Relaxed structures: amorphous SiO2/HfO2 with an oxide layer of 75% Gd and 25% Ta

Each slab has the added oxide between SiO2 below and HfO2 above. Learned potentials melted, quenched and relaxed it. DFT then relaxed only its middle, for up to 12 steps.

A slab (Gd6Hf24O110Si24Ta2), relaxed in r2SCAN:
166
Lattice="10.5 0 0 0 10.5 0 0 0 29" pbc="T T F"
O 8.124 0.929 5.042
O 9.106 3.44 5.243
O 7.974 6.078 5.186
O 0.269 1.223 5.314
O 7.489 8.835 5.259
O 5.513 0.102 5.355
Si 9.298 1.867 5.68
Si 7.098 10.354 5.704
O 2.879 0.58 5.854
O 4.642 2.486 5.947
Si 7.268 7.373 5.94
Si 8.251 4.642 5.965
O 5.643 7.14 5.979
O 1.047 9.253 6.119
Si 1.318 0.357 6.235
Si 4.408 0.924 6.239
O 6.774 4.021 6.164
O 4.247 4.987 6.201
O 2.831 7.26 6.298
Si 5.257 3.793 6.633
Si 4.265 6.544 6.622
Si 1.547 7.996 7.025
O 7.22 0.104 7.316
O 9.171 1.807 7.3
O 0.276 7.023 7.308
O 9.016 5.047 7.354
O 8.074 7.434 7.373
O 4.71 0.629 7.829
O 1.049 0.831 7.771
Si 9.333 6.546 7.928
O 5.75 8.758 8.132
O 5.366 3.629 8.246
O 4.401 6.579 8.243
O 2.059 8.61 8.432
Si 6.03 10.327 8.369
Si 10.263 1.562 8.453
O 2.837 3.448 8.806
O 0.21 2.984 9.091
Si 5.034 7.745 9.236
O 9.564 0.622 9.52
Si 4.419 3.426 9.523
O 9.338 6.692 9.525
O 6.287 0.004 9.916
Si 1.603 3.173 9.857
Si 2.209 8.595 10.026
O 3.786 8.284 10.133
O 5.305 2.312 10.409
O 6.131 7.486 10.425
O 1.05 7.601 10.516
O 4.205 4.548 10.701
O 1.881 1.874 10.773
Si 9.951 7.538 10.786
O 1.571 4.369 10.95
O 9.19 9.016 10.877
O 1.935 9.901 10.925
Si 9.148 0.126 10.979
Si 6.202 1.118 11.077
O 7.848 1.042 11.482
Si 2.952 4.68 11.745
Si 1.459 0.676 11.777
O 10.303 0.641 12.033
Si 6.172 7.597 12.076
O 9.745 6.803 12.161
O 2.771 6.155 12.279
O 5.466 0.666 12.431
O 6.785 6.218 12.618
O 4.659 7.836 12.61
O 6.832 8.954 12.791
O 3.287 3.699 13.037
O 2.093 0.816 13.234
O 7.676 3.577 13.217
Gd 8.724 5.467 13.37
Si 3.569 6.989 13.409
Si 6.09 10.179 13.623
Gd 8.825 1.985 14.041
O 0.441 2.878 13.998
Gd 5.8 4.481 14.224
O 2.517 7.862 14.217
O 7.1 0.599 14.518
Ta 2.226 2.89 14.483
O 4.21 6.006 14.526
O 4.902 9.909 14.697
Gd 2.691 9.936 14.947
O 7.449 5.79 15.132
O 3.124 1.572 15.46
O 8.737 3.006 15.917
O 2.169 4.131 15.87
O 5.368 3.406 15.987
Gd 5.491 1.2 16.262
Gd 2.77 6.625 16.297
O 8.681 8.375 16.302
O 1.723 8.74 16.529
Ta 7.696 6.829 16.678
O 5.92 7.618 16.789
O 9.175 5.721 17.419
Hf 8.661 3.69 17.698
O 1.276 5.802 17.71
O 6.875 2.453 17.841
O 4.18 10.473 17.75
O 3.664 2.577 17.908
O 6.852 5.138 17.879
O 3.781 5.197 17.93
O 6.992 10.326 17.853
O 0.078 0.073 18.028
O 0.118 3.155 18.076
Hf 2.018 3.83 18.097
O 3.501 7.925 18.141
Hf 8.886 9.378 18.089
Hf 5.294 3.753 18.195
Hf 5.407 8.862 18.328
Hf 1.594 8.912 18.5
O 7.628 7.808 18.673
O 10.251 8.04 18.736
Hf 3.663 1.133 19.447
Hf 0.181 6.173 19.358
Hf 7.044 1.165 19.51
Hf 0.061 1.456 19.498
O 8.743 2.358 19.468
O 1.906 2.259 19.569
Hf 6.988 6.184 19.639
Hf 3.551 6.421 19.573
O 5.33 2.287 19.757
O 5.336 7.439 19.772
O 1.891 4.889 19.942
O 1.806 7.424 19.894
O 2.048 10.258 19.911
O 8.757 10.31 19.941
O 5.348 4.929 19.988
O 8.858 5.244 19.965
O 5.406 10.211 19.994
O 0.118 0.911 21.621
O 3.618 0.918 21.617
O 7.118 0.918 21.619
O 0.122 6.161 21.624
O 3.619 6.169 21.622
O 7.117 6.17 21.625
O 0.12 3.635 21.815
O 3.619 3.643 21.818
O 7.122 3.644 21.812
O 0.118 8.885 21.806
O 3.619 8.892 21.82
O 7.118 8.892 21.818
Hf 1.869 4.756 22.107
Hf 5.37 4.761 22.103
Hf 8.872 4.759 22.106
Hf 1.867 10.005 22.099
Hf 5.368 10.009 22.105
Hf 8.869 10.007 22.1
Hf 0.118 2.167 23.206
Hf 3.618 2.17 23.203
Hf 7.119 2.174 23.202
Hf 0.119 7.422 23.204
Hf 3.618 7.42 23.208
Hf 7.118 7.424 23.209
O 1.867 0.875 23.571
O 5.366 0.88 23.574
O 8.867 0.877 23.573
O 1.867 3.317 23.635
O 5.371 3.321 23.627
O 8.869 3.32 23.632
O 1.871 6.128 23.578
O 5.367 6.13 23.577
O 8.869 6.13 23.577
O 1.863 8.57 23.63
O 5.369 8.572 23.636
O 8.872 8.572 23.629

A slab (Gd6Hf24O110Si24Ta2), relaxed in r2SCAN:
166
Lattice="10.5 0 0 0 10.5 0 0 0 29" pbc="T T F"
O 4.651 5.591 5.044
O 7.371 4.934 5.072
O 1.428 1.684 5.319
O 9.384 2.866 5.314
O 2.756 3.813 5.28
O 6.246 7.569 5.259
O 9.777 0.232 5.584
Si 6.162 5.963 5.561
O 4.251 1.66 5.746
Si 10.389 1.69 5.888
O 6.855 2.518 5.924
Si 8.045 3.649 5.901
Si 3.29 5.213 5.863
O 2.093 6.323 5.875
O 6.211 10.37 5.885
Si 2.782 2.344 5.968
O 8.3 8.687 6.032
O 0.492 8.458 6.222
Si 6.706 8.83 6.205
Si 5.757 1.38 6.359
Si 9.676 9.382 6.467
Si 1.117 7.121 6.914
O 6.214 5.723 7.167
O 8.59 4.231 7.34
O 3.717 4.89 7.393
O 10.267 6.33 7.4
O 10.495 1.789 7.519
O 2.528 2.356 7.587
O 6.161 8.542 7.702
O 5.701 1.542 7.972
O 9.468 9.701 8.038
O 0.676 4.146 8.204
Si 9.78 4.975 8.166
Si 5.046 5.304 8.198
O 2.06 7.514 8.185
Si 1.121 2.605 8.361
O 5.382 3.89 9.088
O 5.169 6.661 9.199
Si 6.317 7.903 9.178
Si 10.169 0.076 9.29
Si 5.416 2.246 9.386
O 0.714 1.442 9.568
O 7.762 7.252 9.552
Si 1.947 8.416 9.614
O 9.271 5.148 9.664
O 0.571 9.327 9.89
O 3.046 9.629 9.852
O 3.994 1.685 9.968
O 6.332 9.311 10.042
O 8.847 0.17 10.278
O 6.554 1.523 10.363
Si 8.601 6.304 10.585
Si 7.188 0.04 10.734
O 1.932 7.222 10.68
Si 3.384 0.433 10.822
O 9.838 7.104 11.282
O 7.579 5.698 11.647
O 2.191 1.076 11.738
O 4.449 10.432 11.939
Si 0.919 6.914 11.951
Gd 9.819 9.454 12.342
O 7.416 10.105 12.267
O 1.203 5.482 12.569
O 0.971 8.19 12.903
Si 1.701 1.023 13.301
Si 7.305 5.557 13.261
O 0.168 0.637 13.378
O 6.373 4.157 13.363
Si 4.321 0.001 13.565
O 6.442 6.811 13.819
O 8.742 8.445 13.918
O 2.759 10.468 14.03
O 4.931 1.444 14.058
O 8.672 5.337 14.063
O 5.163 9.27 14.149
O 1.959 2.351 14.253
Ta 7.147 9.372 14.312
Gd 1.79 4.787 14.508
Ta 5.557 3.13 14.692
O 7.614 0.564 14.823
O 4.103 4.067 15.2
O 2.943 6.548 15.155
Gd 8.826 6.863 15.638
Gd 5.13 7.075 15.674
O 0.064 3.298 16.014
O 0.498 5.811 16.006
O 7.034 8.523 15.97
Gd 8.741 1.93 16.076
O 6.739 3.081 16.125
Hf 1.569 1.953 16.245
O 10.498 8.328 16.331
O 6.9 5.748 16.427
O 0.087 0.772 16.55
Hf 1.791 7.5 16.485
O 3.703 8.584 16.678
O 2.135 3.635 17.283
Hf 0.117 4.572 17.671
O 2.496 0.927 17.812
O 8.736 3.432 17.905
Hf 7.001 4.552 17.904
O 9.082 5.969 17.892
O 4.8 6.096 17.907
O 8.234 0.675 18.048
O 5.576 0.546 18.132
O 1.869 6.089 18.087
Gd 10.165 9.659 18.051
O 5.246 3.544 18.212
O 1.776 8.79 18.241
Hf 3.732 9.667 18.334
Hf 3.517 4.57 18.414
Si 6.939 10.006 18.695
O 5.709 8.798 18.79
O 8.126 8.762 18.759
O 0.309 2.973 19.147
Hf 8.864 2.008 19.536
Hf 1.85 1.713 19.623
Hf 5.306 1.966 19.592
Hf 5.15 7.045 19.618
Hf 8.91 6.982 19.611
O 3.399 3.009 19.744
Hf 1.684 7.29 19.712
O 7.096 2.914 19.8
O 6.998 5.942 19.797
O 3.525 8.229 19.829
O 10.435 8.232 19.844
O 0.038 0.601 19.993
O 7.002 0.327 20.144
O 3.575 0.459 20.091
O 0.048 5.706 20.061
O 3.548 5.69 20.121
O 1.791 1.613 21.716
O 5.286 1.612 21.71
O 8.794 1.615 21.708
O 1.791 6.862 21.712
O 5.289 6.863 21.712
O 8.792 6.866 21.71
O 1.79 4.34 21.906
O 5.287 4.341 21.901
O 8.788 4.343 21.903
O 1.792 9.588 21.904
O 5.288 9.591 21.908
O 8.791 9.595 21.904
Hf 0.042 0.211 22.197
Hf 3.539 0.209 22.201
Hf 7.039 0.208 22.195
Hf 0.038 5.46 22.196
Hf 3.538 5.46 22.197
Hf 7.038 5.46 22.196
Hf 1.789 2.876 23.298
Hf 5.287 2.874 23.291
Hf 8.789 2.873 23.291
Hf 1.789 8.124 23.295
Hf 5.289 8.124 23.296
Hf 8.79 8.127 23.292
O 0.039 1.585 23.668
O 3.54 1.586 23.67
O 7.04 1.585 23.661
O 0.037 4.026 23.721
O 3.539 4.027 23.724
O 7.036 4.024 23.717
O 0.04 6.837 23.664
O 3.539 6.835 23.668
O 7.041 6.835 23.664
O 0.04 9.278 23.722
O 3.538 9.276 23.728
O 7.039 9.276 23.721

A slab (Gd6Hf24O110Si24Ta2), relaxed in r2SCAN:
166
Lattice="10.5 0 0 0 10.5 0 0 0 30" pbc="T T F"
O 0.847 8.879 5.427
O 0.932 1.259 5.642
O 0.265 6.257 5.753
O 2.784 7.264 5.769
Si 1.23 7.497 6.197
O 1.045 3.868 6.347
Si 0.783 10.255 6.278
O 8.918 4.305 6.416
O 5.348 8.243 6.379
O 4.71 5.647 6.507
Si 4.135 7.156 6.626
Si 10.377 4.962 6.66
Si 1.398 2.364 6.771
O 9.794 10.191 6.874
O 8.168 1.87 6.997
O 2.973 2.084 7.073
O 4.761 0.127 7.163
O 6.418 3.913 7.194
O 2.071 10.156 7.296
Si 7.937 3.423 7.371
Si 5.804 9.42 7.447
O 7.31 9.97 7.379
Si 8.584 0.428 7.621
Si 3.33 0.616 7.702
Si 5.347 4.935 7.822
O 1.03 7.616 7.826
O 0.608 2.029 8.152
O 10.328 5.417 8.223
O 3.703 7.353 8.185
O 4.253 4.157 8.731
O 5.888 6.121 8.844
O 8.192 3.64 8.944
Si 0.256 6.779 8.991
O 5.713 8.797 8.951
O 9.165 0.664 9.143
Si 4.938 7.411 9.241
O 3.46 0.611 9.31
O 9.372 7.327 9.648
O 6.738 1.554 9.841
Gd 0.371 3.681 9.831
O 1.468 6.529 10.023
Si 7.747 2.64 10.238
Si 3.905 3.912 10.277
Si 10.094 0.878 10.43
O 1.226 1.361 10.613
O 4.021 7.466 10.608
Si 2.918 1.129 10.747
O 2.379 4.288 10.695
O 9.35 2.286 10.888
O 3.898 2.432 10.915
O 9.773 5.137 11.018
Si 8.971 6.5 11.036
Si 2.443 7.347 11.081
O 4.907 4.825 11.22
O 1.541 8.736 11.157
O 7.28 3.656 11.424
O 7.371 6.276 11.381
O 9.892 10.162 11.468
Si 6.459 4.953 11.785
O 9.671 7.546 12.149
Si 0.194 8.898 12.062
O 3.165 0.469 12.224
O 2.419 6.698 12.543
Gd 2.73 4.606 12.989
O 6.135 4.931 13.383
O 0.53 9.013 13.616
Si 3.18 1.046 13.784
O 2.391 2.464 13.872
O 0.752 4.931 13.923
O 6.551 7.343 14.211
O 4.753 1.192 14.412
Gd 10.386 6.936 14.406
Si 6.62 5.784 14.659
O 2.48 10.453 14.744
O 6.427 9.727 14.991
O 8.863 8.643 15.06
O 8.141 5.554 15.172
O 3.084 4.633 15.295
Si 7.28 8.379 15.266
Si 5.824 0.625 15.493
Gd 0.14 10.168 15.485
Gd 0.99 3.837 15.646
O 7.109 1.55 15.926
O 9.906 2.16 15.879
O 5.629 5.366 15.914
O 1.074 8.263 16.317
O 10.28 5.931 16.44
O 3.572 7.272 16.601
Gd 3.204 9.469 16.569
Ta 3.888 5.519 16.719
O 7.1 7.606 16.689
O 5.109 0.264 16.92
O 1.542 0.304 17.143
Ta 8.525 1.988 17.124
Hf 8.314 6.088 17.187
O 7.807 3.807 17.5
O 1.933 5.059 17.675
O 9.312 0.254 17.762
Hf 0.716 7.159 17.93
O 9.29 7.789 18.113
O 4.594 5.114 18.514
O 9.964 2.525 18.697
O 4.827 2.266 18.805
O 1.985 2.38 18.792
O 10.006 5.51 18.848
O 3.948 9.455 18.802
Hf 0.785 0.689 18.853
Hf 5.611 0.222 18.979
O 7.303 1.773 18.964
Hf 6.21 3.809 19.017
O 7.245 5.823 18.986
Hf 0.916 4.043 19.162
O 0.819 9.088 19.208
O 7.159 9.588 19.459
O 2.178 6.996 19.55
Hf 9.038 9.098 19.637
Hf 3.419 2.228 20.27
Hf 8.721 2.268 20.346
Hf 8.67 5.618 20.342
Hf 3.629 5.728 20.285
Hf 2.813 8.943 20.287
O 2.204 0.456 20.367
O 7.47 3.851 20.545
O 2.289 4.167 20.53
O 9.731 0.469 20.56
O 4.797 0.621 20.766
O 9.98 3.922 20.804
O 4.803 3.978 20.763
O 4.37 7.499 20.818
O 9.46 7.452 20.766
O 3.419 2.219 22.406
O 8.667 2.217 22.403
O 3.414 5.711 22.408
O 8.664 5.711 22.41
O 3.418 9.21 22.41
O 8.666 9.208 22.408
O 0.692 2.213 22.603
O 5.943 2.212 22.598
O 0.69 5.712 22.612
O 5.941 5.711 22.605
O 0.692 9.21 22.606
O 5.942 9.211 22.603
Hf 4.83 0.462 22.892
Hf 10.08 0.462 22.89
Hf 4.826 3.961 22.891
Hf 10.077 3.962 22.895
Hf 4.827 7.459 22.892
Hf 10.077 7.461 22.898
Hf 2.164 2.212 23.99
Hf 7.414 2.212 23.987
Hf 2.163 5.71 23.995
Hf 7.412 5.71 23.993
Hf 2.163 9.21 23.994
Hf 7.412 9.21 23.991
O 1.017 0.463 24.416
O 3.457 0.464 24.362
O 6.267 0.463 24.416
O 8.706 0.464 24.357
O 1.014 3.96 24.422
O 3.455 3.961 24.365
O 6.265 3.96 24.416
O 8.706 3.96 24.367
O 1.014 7.463 24.426
O 3.454 7.461 24.363
O 6.264 7.462 24.419
O 8.704 7.461 24.368
